Relaxed structures: Cmmm Nb5B6(010) on P-3m1 La2O3(0001)

6 cells of Nb5B6(010) on 5 of La2O3(0001), with [001] along [1-100]; the film is strained by +3.8% and +3.0% in the plane and −1.3% along its normal. The learned potential PET-MAD placed the film on the substrate, for up to three pairs of terminations. DFT then relaxed up to 6 Å on each side of the interface, with the rest of the substrate held and the rest of the film rigid, and the same atoms of each slab alone.

The interface (72 B, 30 La, 60 Nb and 45 O atoms), relaxed in r2SCAN+rVV10:
207
Lattice="0 6.7967 0 -9.8102 -3.3984 0 0 0 53.76" pbc="T T F"
O -5.888 -1.136 7.324
O -7.849 2.262 7.324
O -3.925 2.262 7.324
O -0.001 2.262 7.324
O -1.963 5.66 7.324
La -7.851 -2.271 7.952
La -5.889 1.127 7.952
La -1.965 1.127 7.952
La -3.927 4.525 7.952
La -0.003 4.525 7.952
O -9.808 -3.392 9.487
O -7.846 0.007 9.487
O -3.921 0.007 9.487
O -5.883 3.405 9.487
O -1.959 3.405 9.487
La -5.889 -1.135 10.981
La -7.851 2.263 10.981
La -3.927 2.263 10.981
La -0.003 2.263 10.981
La -1.965 5.662 10.981
O -7.846 -2.265 11.654
O -9.808 1.134 11.654
O -5.884 1.134 11.654
O -1.96 1.134 11.654
O -3.922 4.532 11.654
O -5.886 -1.133 13.42
O -7.848 2.266 13.42
O -3.924 2.266 13.42
O 0 2.266 13.42
O -1.962 5.664 13.42
La -7.848 -2.266 14.078
La -5.886 1.133 14.078
La -1.962 1.133 14.078
La -3.924 4.531 14.078
La 0 4.531 14.078
O -7.848 0 15.569
O -3.924 0 15.569
O 0 0 15.569
O -5.886 3.398 15.569
O -1.962 3.398 15.569
La -5.886 -1.133 17.06
La -7.848 2.266 17.06
La -3.924 2.266 17.06
La 0 2.266 17.06
La -1.962 5.664 17.06
O -7.848 -2.266 17.718
O -5.886 1.133 17.718
O -1.962 1.133 17.718
O -3.924 4.531 17.718
O 0 4.531 17.718
O -9.759 -1.133 19.51
O -5.888 -1.135 19.522
O -7.899 2.265 19.51
O -3.924 2.269 19.464
O -1.96 5.662 19.522
La -5.902 1.167 20.148
La -1.946 1.167 20.148
La -7.802 -2.297 20.191
La -3.924 4.519 20.158
La -0.046 4.499 20.191
O -1.97 3.295 21.55
O -5.879 3.295 21.551
O -3.925 0.104 21.699
O -7.8 0.075 21.812
O -0.048 0.077 21.811
La -3.925 2.348 22.993
La -9.676 -1.149 23.211
La -5.799 -0.92 23.245
La -7.982 2.251 23.207
La -2.048 5.877 23.242
O -7.577 -2.333 23.808
O -3.922 4.507 23.753
O -0.27 4.463 23.808
O -5.776 1.243 24.17
O -2.075 1.244 24.17
Nb -3.926 1.077 25.805
Nb -7.282 -2.353 25.867
Nb -7.003 1.064 25.941
Nb -0.848 1.059 25.941
Nb -3.923 4.45 25.858
Nb -0.568 4.456 25.865
B -8.837 -0.665 26.587
B -5.54 -0.715 26.565
B -2.31 -0.713 26.573
B -8.825 2.732 26.598
B -5.543 2.832 26.643
B -2.311 2.832 26.644
B -7.203 -0.67 27.611
B -3.925 -0.653 27.575
B -7.199 2.767 27.638
B -3.927 2.772 27.619
B -0.656 2.77 27.634
B -0.649 6.129 27.615
Nb -8.844 -2.356 28.342
Nb -8.819 1.048 28.343
Nb -2.292 1.047 28.338
Nb -5.562 1.05 28.337
Nb -5.56 4.465 28.354
Nb -2.293 4.47 28.356
Nb -7.198 -0.643 30.18
Nb -3.927 -0.643 30.176
Nb -7.196 2.753 30.184
Nb -3.926 2.752 30.179
Nb -0.657 2.751 30.183
Nb -0.656 6.152 30.183
B -8.831 -2.345 30.872
B -8.831 1.054 30.872
B -5.561 1.054 30.872
B -2.291 1.054 30.872
B -5.561 4.452 30.872
B -2.291 4.452 30.872
B -7.197 -2.344 31.836
B -7.197 1.054 31.836
B -3.926 1.054 31.836
B -0.656 1.054 31.836
B -3.926 4.453 31.836
B -0.656 4.453 31.836
Nb -8.832 -0.646 32.727
Nb -5.562 -0.646 32.727
Nb -2.292 -0.646 32.727
Nb -8.832 2.752 32.727
Nb -5.562 2.752 32.727
Nb -2.292 2.752 32.727
B -7.197 -2.344 33.617
B -7.197 1.054 33.617
B -3.927 1.054 33.617
B -0.657 1.054 33.617
B -3.927 4.452 33.617
B -0.657 4.452 33.617
B -8.832 -2.345 34.581
B -8.832 1.054 34.581
B -5.562 1.054 34.581
B -2.292 1.054 34.581
B -5.562 4.452 34.581
B -2.292 4.452 34.581
Nb -7.197 -0.645 35.284
Nb -3.927 -0.645 35.284
Nb -7.197 2.754 35.284
Nb -3.927 2.754 35.284
Nb -0.657 2.754 35.284
Nb -0.657 6.152 35.284
Nb -8.832 -2.344 37.101
Nb -8.832 1.054 37.101
Nb -5.562 1.054 37.101
Nb -2.292 1.054 37.101
Nb -5.562 4.452 37.101
Nb -2.292 4.452 37.101
B -7.197 -0.645 37.808
B -3.927 -0.645 37.808
B -7.197 2.753 37.808
B -3.927 2.753 37.808
B -0.656 2.753 37.808
B -0.656 6.151 37.808
B -8.832 -0.645 38.874
B -5.562 -0.645 38.874
B -2.292 -0.645 38.874
B -8.832 2.753 38.874
B -5.562 2.753 38.874
B -2.292 2.753 38.874
Nb -7.197 -2.344 39.579
Nb -7.197 1.055 39.579
Nb -3.927 1.054 39.579
Nb -0.657 1.054 39.579
Nb -3.927 4.453 39.579
Nb -0.657 4.453 39.579
Nb -8.832 -0.644 41.396
Nb -5.562 -0.645 41.396
Nb -2.292 -0.644 41.396
Nb -8.832 2.754 41.396
Nb -5.562 2.754 41.396
Nb -2.292 2.754 41.396
B -7.198 -2.344 42.097
B -7.198 1.054 42.097
B -3.928 1.054 42.097
B -0.658 1.054 42.097
B -3.928 4.453 42.097
B -0.658 4.453 42.097
B -8.835 -2.345 43.051
B -8.835 1.053 43.051
B -5.565 1.053 43.051
B -2.295 1.053 43.051
B -5.565 4.452 43.051
B -2.295 4.452 43.051
Nb -7.2 -0.647 43.951
Nb -3.93 -0.647 43.951
Nb -7.2 2.752 43.951
Nb -3.93 2.752 43.951
Nb -0.66 2.752 43.951
Nb -0.66 6.15 43.951
B -8.834 -2.346 44.825
B -8.834 1.053 44.825
B -5.564 1.053 44.825
B -2.294 1.053 44.825
B -5.564 4.451 44.825
B -2.294 4.451 44.825
B -7.198 -2.348 45.758
B -7.198 1.05 45.758
B -3.928 1.05 45.758
B -0.658 1.05 45.758
B -3.928 4.449 45.758
B -0.658 4.449 45.758
Nb -8.833 -0.646 46.425
Nb -5.563 -0.646 46.425
Nb -2.293 -0.646 46.425
Nb -8.833 2.753 46.425
Nb -5.563 2.753 46.425
Nb -2.293 2.753 46.425

The strained slab of Cmmm Nb5B6(010) alone (72 B and 60 Nb atoms), relaxed in r2SCAN+rVV10:
132
Lattice="0 6.7967 0 -9.8102 -3.3984 0 0 0 33.6" pbc="T T F"
Nb -7.198 -2.349 6.553
Nb -7.198 1.05 6.553
Nb -3.928 1.05 6.553
Nb -0.658 1.05 6.553
Nb -3.928 4.448 6.553
Nb -0.658 4.448 6.553
B -8.833 -0.65 7.198
B -5.563 -0.65 7.198
B -2.293 -0.65 7.198
B -8.833 2.748 7.198
B -5.563 2.748 7.198
B -2.293 2.748 7.198
B -7.197 -0.65 8.226
B -3.927 -0.65 8.226
B -7.197 2.749 8.226
B -3.927 2.749 8.226
B -0.657 2.749 8.226
B -0.657 6.147 8.226
Nb -8.832 -2.349 8.934
Nb -8.832 1.049 8.934
Nb -5.562 1.049 8.934
Nb -2.292 1.049 8.934
Nb -5.562 4.447 8.934
Nb -2.292 4.447 8.934
Nb -7.198 -0.649 10.787
Nb -3.927 -0.649 10.787
Nb -7.198 2.749 10.787
Nb -3.927 2.749 10.787
Nb -0.657 2.749 10.787
Nb -0.657 6.148 10.787
B -8.832 -2.349 11.473
B -8.832 1.05 11.473
B -5.562 1.05 11.473
B -2.292 1.05 11.473
B -5.562 4.448 11.473
B -2.292 4.448 11.473
B -7.197 -2.348 12.437
B -7.197 1.05 12.437
B -3.927 1.05 12.437
B -0.657 1.05 12.437
B -3.927 4.449 12.437
B -0.657 4.449 12.437
Nb -8.833 -0.65 13.328
Nb -5.563 -0.65 13.328
Nb -2.293 -0.65 13.328
Nb -8.833 2.748 13.328
Nb -5.563 2.748 13.328
Nb -2.293 2.748 13.328
B -7.198 -2.349 14.218
B -7.198 1.05 14.218
B -3.928 1.05 14.218
B -0.658 1.05 14.218
B -3.928 4.448 14.218
B -0.658 4.448 14.218
B -8.833 -2.349 15.182
B -8.833 1.05 15.182
B -5.563 1.05 15.182
B -2.293 1.05 15.182
B -5.563 4.448 15.182
B -2.293 4.448 15.182
Nb -7.198 -0.649 15.885
Nb -3.928 -0.649 15.885
Nb -7.198 2.75 15.885
Nb -3.928 2.75 15.885
Nb -0.658 2.749 15.885
Nb -0.658 6.148 15.885
Nb -8.833 -2.348 17.701
Nb -8.833 1.05 17.701
Nb -5.563 1.05 17.701
Nb -2.293 1.05 17.701
Nb -5.563 4.448 17.701
Nb -2.293 4.448 17.701
B -7.198 -0.649 18.409
B -3.928 -0.649 18.409
B -7.198 2.749 18.409
B -3.928 2.749 18.409
B -0.657 2.749 18.409
B -0.657 6.147 18.409
B -8.833 -0.649 19.474
B -5.563 -0.649 19.474
B -2.293 -0.649 19.474
B -8.833 2.749 19.474
B -5.563 2.749 19.474
B -2.293 2.749 19.474
Nb -7.198 -2.348 20.18
Nb -7.198 1.05 20.18
Nb -3.928 1.05 20.18
Nb -0.658 1.05 20.18
Nb -3.928 4.449 20.18
Nb -0.658 4.449 20.18
Nb -8.833 -0.649 21.997
Nb -5.563 -0.649 21.997
Nb -2.293 -0.649 21.997
Nb -8.833 2.75 21.997
Nb -5.563 2.75 21.997
Nb -2.293 2.75 21.997
B -7.199 -2.348 22.698
B -7.199 1.05 22.698
B -3.929 1.05 22.698
B -0.659 1.05 22.698
B -3.929 4.449 22.698
B -0.659 4.449 22.698
B -8.836 -2.349 23.652
B -8.836 1.049 23.652
B -5.566 1.049 23.652
B -2.296 1.049 23.652
B -5.566 4.448 23.652
B -2.296 4.448 23.652
Nb -7.201 -0.651 24.552
Nb -3.931 -0.651 24.552
Nb -7.201 2.748 24.552
Nb -3.931 2.747 24.552
Nb -0.661 2.748 24.552
Nb -0.661 6.146 24.552
B -8.835 -2.35 25.426
B -8.835 1.048 25.426
B -5.565 1.049 25.426
B -2.295 1.048 25.426
B -5.565 4.447 25.426
B -2.295 4.447 25.426
B -7.199 -2.352 26.359
B -7.199 1.046 26.359
B -3.929 1.046 26.359
B -0.659 1.046 26.359
B -3.929 4.445 26.359
B -0.659 4.445 26.359
Nb -8.834 -0.65 27.026
Nb -5.564 -0.65 27.026
Nb -2.294 -0.65 27.026
Nb -8.834 2.748 27.026
Nb -5.564 2.749 27.026
Nb -2.294 2.748 27.026

The interface (72 B, 30 La, 60 Nb and 45 O atoms), relaxed in r2SCAN+rVV10:
207
Lattice="0 6.7967 0 -9.8102 -3.3984 0 0 0 53.76" pbc="T T F"
O -5.888 -1.136 7.338
O -7.849 2.262 7.338
O -3.925 2.262 7.338
O -0.001 2.262 7.338
O -1.963 5.66 7.338
La -7.851 -2.271 7.966
La -5.889 1.127 7.966
La -1.965 1.127 7.966
La -3.927 4.525 7.966
La -0.003 4.525 7.966
O -9.808 -3.392 9.501
O -7.846 0.007 9.501
O -3.921 0.007 9.501
O -5.883 3.405 9.501
O -1.959 3.405 9.501
La -5.889 -1.135 10.996
La -7.851 2.263 10.996
La -3.927 2.263 10.996
La -0.003 2.263 10.996
La -1.965 5.662 10.996
O -7.846 -2.265 11.669
O -9.808 1.134 11.669
O -5.884 1.134 11.669
O -1.96 1.134 11.669
O -3.922 4.532 11.669
O -5.886 -1.133 13.435
O -7.848 2.266 13.435
O -3.924 2.266 13.435
O 0 2.266 13.435
O -1.962 5.664 13.435
La -7.848 -2.266 14.093
La -5.886 1.133 14.093
La -1.962 1.133 14.093
La -3.924 4.531 14.093
La 0 4.531 14.093
O -7.848 0 15.583
O -3.924 0 15.583
O 0 0 15.583
O -5.886 3.398 15.583
O -1.962 3.398 15.583
La -5.886 -1.133 17.074
La -7.848 2.266 17.074
La -3.924 2.266 17.074
La 0 2.266 17.074
La -1.962 5.664 17.074
O -7.848 -2.266 17.732
O -5.886 1.133 17.732
O -1.962 1.133 17.732
O -3.924 4.531 17.732
O 0 4.531 17.732
O -5.882 -1.132 19.54
O -7.849 2.266 19.477
O -3.87 2.269 19.527
O -0.005 2.266 19.54
O -2.016 5.668 19.527
La -7.848 -2.28 20.166
La -1.918 1.102 20.211
La -5.866 1.171 20.164
La -3.968 4.501 20.212
La -0.02 4.569 20.164
O -9.784 3.299 21.557
O -5.912 3.298 21.557
O -7.848 0.114 21.725
O -3.982 0.083 21.831
O -1.909 3.482 21.831
La -7.849 2.357 23.003
La -5.968 -0.917 23.25
La -9.731 -0.919 23.252
La -3.775 2.253 23.257
La -2.112 5.652 23.26
O -7.847 -2.284 23.767
O -1.678 1.069 23.796
O -4.212 4.468 23.799
O -9.68 1.225 24.172
O -6.019 1.226 24.172
Nb -7.849 1.064 25.835
Nb -7.848 -2.358 25.861
Nb -1.391 1.041 25.888
Nb -4.495 4.435 25.886
Nb -4.767 1.06 25.951
Nb -1.123 4.451 25.95
B -9.464 -0.739 26.56
B -6.226 -0.739 26.56
B -2.944 -0.667 26.555
B -2.943 2.731 26.555
B -9.471 2.837 26.632
B -6.231 2.837 26.631
B -7.846 -0.66 27.479
B -4.572 -0.672 27.5
B -1.313 2.725 27.502
B -7.851 2.76 27.511
B -4.576 2.758 27.522
B -1.313 6.156 27.519
Nb -9.485 -2.34 28.437
Nb -9.485 1.037 28.429
Nb -6.211 1.039 28.428
Nb -2.947 1.045 28.432
Nb -2.94 4.442 28.433
Nb -6.212 4.459 28.436
B -7.848 -0.652 29.307
B -4.58 -0.655 29.318
B -7.849 2.748 29.32
B -1.307 2.743 29.318
B -4.577 2.75 29.324
B -1.31 6.148 29.324
B -9.482 -0.65 30.278
B -2.945 -0.653 30.277
B -6.215 -0.65 30.278
B -9.483 2.747 30.276
B -6.214 2.747 30.276
B -2.942 2.745 30.277
Nb -7.849 -2.35 30.98
Nb -7.849 1.048 30.98
Nb -4.579 1.048 30.98
Nb -1.308 1.048 30.98
Nb -4.579 4.446 30.98
Nb -1.308 4.446 30.98
Nb -9.484 -0.651 32.797
Nb -6.214 -0.651 32.797
Nb -2.944 -0.651 32.797
Nb -9.484 2.747 32.797
Nb -6.214 2.747 32.797
Nb -2.944 2.747 32.797
B -7.848 -2.351 33.504
B -7.848 1.047 33.504
B -4.578 1.047 33.504
B -1.308 1.047 33.504
B -4.578 4.446 33.504
B -1.308 4.446 33.504
B -9.484 -2.351 34.57
B -9.484 1.048 34.57
B -6.213 1.048 34.57
B -2.943 1.048 34.57
B -6.213 4.446 34.57
B -2.943 4.446 34.57
Nb -7.849 -0.651 35.276
Nb -4.579 -0.651 35.276
Nb -7.849 2.747 35.276
Nb -4.579 2.747 35.276
Nb -1.308 2.747 35.276
Nb -1.308 6.146 35.276
Nb -9.483 -2.35 37.092
Nb -9.483 1.048 37.092
Nb -6.213 1.048 37.092
Nb -2.943 1.048 37.092
Nb -6.213 4.447 37.092
Nb -2.943 4.447 37.092
B -7.848 -0.652 37.796
B -4.578 -0.652 37.796
B -7.848 2.746 37.796
B -4.578 2.746 37.796
B -1.308 2.747 37.796
B -1.308 6.145 37.796
B -9.483 -0.651 38.761
B -6.213 -0.651 38.761
B -2.943 -0.651 38.761
B -9.483 2.747 38.761
B -6.213 2.747 38.761
B -2.943 2.747 38.761
Nb -7.849 -2.352 39.651
Nb -7.849 1.047 39.651
Nb -4.579 1.047 39.651
Nb -1.309 1.047 39.651
Nb -4.579 4.445 39.651
Nb -1.309 4.445 39.651
B -9.484 -0.652 40.541
B -6.214 -0.652 40.541
B -2.943 -0.652 40.541
B -9.484 2.747 40.541
B -6.214 2.747 40.541
B -2.943 2.747 40.541
B -7.849 -0.652 41.506
B -4.579 -0.652 41.506
B -7.849 2.747 41.506
B -4.579 2.747 41.506
B -1.308 2.747 41.506
B -1.308 6.145 41.506
Nb -9.483 -2.35 42.193
Nb -9.483 1.048 42.193
Nb -6.213 1.049 42.193
Nb -2.943 1.049 42.193
Nb -6.213 4.447 42.193
Nb -2.943 4.447 42.193
Nb -7.847 -0.654 44.026
Nb -4.577 -0.654 44.026
Nb -7.847 2.744 44.026
Nb -4.577 2.744 44.026
Nb -1.307 2.744 44.026
Nb -1.307 6.143 44.026
B -9.484 -2.352 44.727
B -9.484 1.046 44.727
B -6.214 1.046 44.727
B -2.943 1.046 44.727
B -6.214 4.444 44.727
B -2.943 4.444 44.727
B -7.85 -2.356 45.742
B -7.85 1.042 45.742
B -4.58 1.042 45.742
B -1.31 1.043 45.742
B -4.58 4.441 45.742
B -1.31 4.441 45.742
Nb -9.484 -0.653 46.404
Nb -6.214 -0.653 46.404
Nb -2.944 -0.652 46.404
Nb -9.484 2.746 46.404
Nb -6.214 2.746 46.404
Nb -2.944 2.746 46.404

The strained slab of Cmmm Nb5B6(010) alone (72 B and 60 Nb atoms), relaxed in r2SCAN+rVV10:
132
Lattice="0 6.7967 0 -9.8102 -3.3984 0 0 0 33.6" pbc="T T F"
Nb -7.847 -2.343 6.573
Nb -7.847 1.055 6.573
Nb -4.577 1.055 6.573
Nb -1.307 1.055 6.573
Nb -4.577 4.453 6.573
Nb -1.307 4.453 6.573
B -9.482 -0.644 7.205
B -6.212 -0.644 7.205
B -2.942 -0.644 7.205
B -9.482 2.754 7.205
B -6.212 2.754 7.205
B -2.942 2.754 7.205
B -7.847 -0.644 8.124
B -4.577 -0.644 8.125
B -7.847 2.754 8.125
B -4.577 2.754 8.125
B -1.307 2.754 8.125
B -1.307 6.152 8.125
Nb -9.482 -2.343 9.054
Nb -9.482 1.055 9.054
Nb -6.212 1.055 9.054
Nb -2.942 1.055 9.054
Nb -6.212 4.453 9.054
Nb -2.942 4.453 9.054
B -7.847 -0.644 9.945
B -4.577 -0.644 9.945
B -7.847 2.754 9.945
B -4.577 2.754 9.945
B -1.307 2.754 9.945
B -1.307 6.152 9.945
B -9.482 -0.644 10.9
B -6.212 -0.644 10.9
B -2.942 -0.644 10.9
B -9.482 2.754 10.9
B -6.212 2.754 10.9
B -2.942 2.754 10.9
Nb -7.847 -2.343 11.603
Nb -7.847 1.055 11.603
Nb -4.577 1.055 11.603
Nb -1.307 1.055 11.603
Nb -4.577 4.453 11.603
Nb -1.307 4.453 11.603
Nb -9.482 -0.644 13.419
Nb -6.212 -0.644 13.419
Nb -2.942 -0.644 13.419
Nb -9.482 2.754 13.419
Nb -6.212 2.754 13.419
Nb -2.942 2.754 13.419
B -7.847 -2.344 14.127
B -7.847 1.054 14.127
B -4.577 1.054 14.127
B -1.306 1.054 14.127
B -4.577 4.453 14.127
B -1.306 4.453 14.127
B -9.482 -2.344 15.192
B -9.482 1.055 15.192
B -6.212 1.055 15.192
B -2.942 1.055 15.192
B -6.212 4.453 15.192
B -2.942 4.453 15.192
Nb -7.847 -0.644 15.898
Nb -4.577 -0.644 15.898
Nb -7.847 2.754 15.898
Nb -4.577 2.754 15.898
Nb -1.307 2.754 15.898
Nb -1.307 6.153 15.898
Nb -9.482 -2.343 17.715
Nb -9.482 1.055 17.715
Nb -6.212 1.055 17.715
Nb -2.942 1.055 17.715
Nb -6.212 4.454 17.715
Nb -2.942 4.454 17.715
B -7.846 -0.645 18.419
B -4.576 -0.645 18.419
B -7.846 2.754 18.419
B -4.576 2.754 18.419
B -1.306 2.754 18.419
B -1.306 6.152 18.419
B -9.482 -0.644 19.383
B -6.212 -0.644 19.383
B -2.941 -0.644 19.383
B -9.482 2.754 19.383
B -6.212 2.754 19.383
B -2.941 2.754 19.383
Nb -7.847 -2.345 20.274
Nb -7.847 1.054 20.274
Nb -4.577 1.054 20.274
Nb -1.307 1.054 20.274
Nb -4.577 4.452 20.274
Nb -1.307 4.452 20.274
B -9.482 -0.645 21.164
B -6.212 -0.645 21.164
B -2.942 -0.645 21.164
B -9.482 2.754 21.164
B -6.212 2.754 21.164
B -2.942 2.754 21.164
B -7.847 -0.645 22.128
B -4.577 -0.645 22.128
B -7.847 2.754 22.128
B -4.577 2.754 22.128
B -1.307 2.754 22.128
B -1.307 6.152 22.128
Nb -9.482 -2.343 22.816
Nb -9.482 1.056 22.816
Nb -6.212 1.056 22.816
Nb -2.942 1.056 22.816
Nb -6.212 4.454 22.816
Nb -2.942 4.454 22.816
Nb -7.845 -0.647 24.649
Nb -4.575 -0.647 24.649
Nb -7.845 2.751 24.649
Nb -4.575 2.751 24.649
Nb -1.305 2.751 24.649
Nb -1.305 6.15 24.649
B -9.482 -2.345 25.35
B -9.482 1.053 25.35
B -6.212 1.053 25.35
B -2.942 1.053 25.35
B -6.212 4.452 25.35
B -2.942 4.452 25.35
B -7.848 -2.349 26.365
B -7.848 1.05 26.365
B -4.578 1.05 26.365
B -1.308 1.05 26.365
B -4.578 4.448 26.365
B -1.308 4.448 26.365
Nb -9.483 -0.645 27.027
Nb -6.213 -0.645 27.027
Nb -2.942 -0.645 27.027
Nb -9.483 2.753 27.027
Nb -6.213 2.753 27.027
Nb -2.942 2.753 27.027
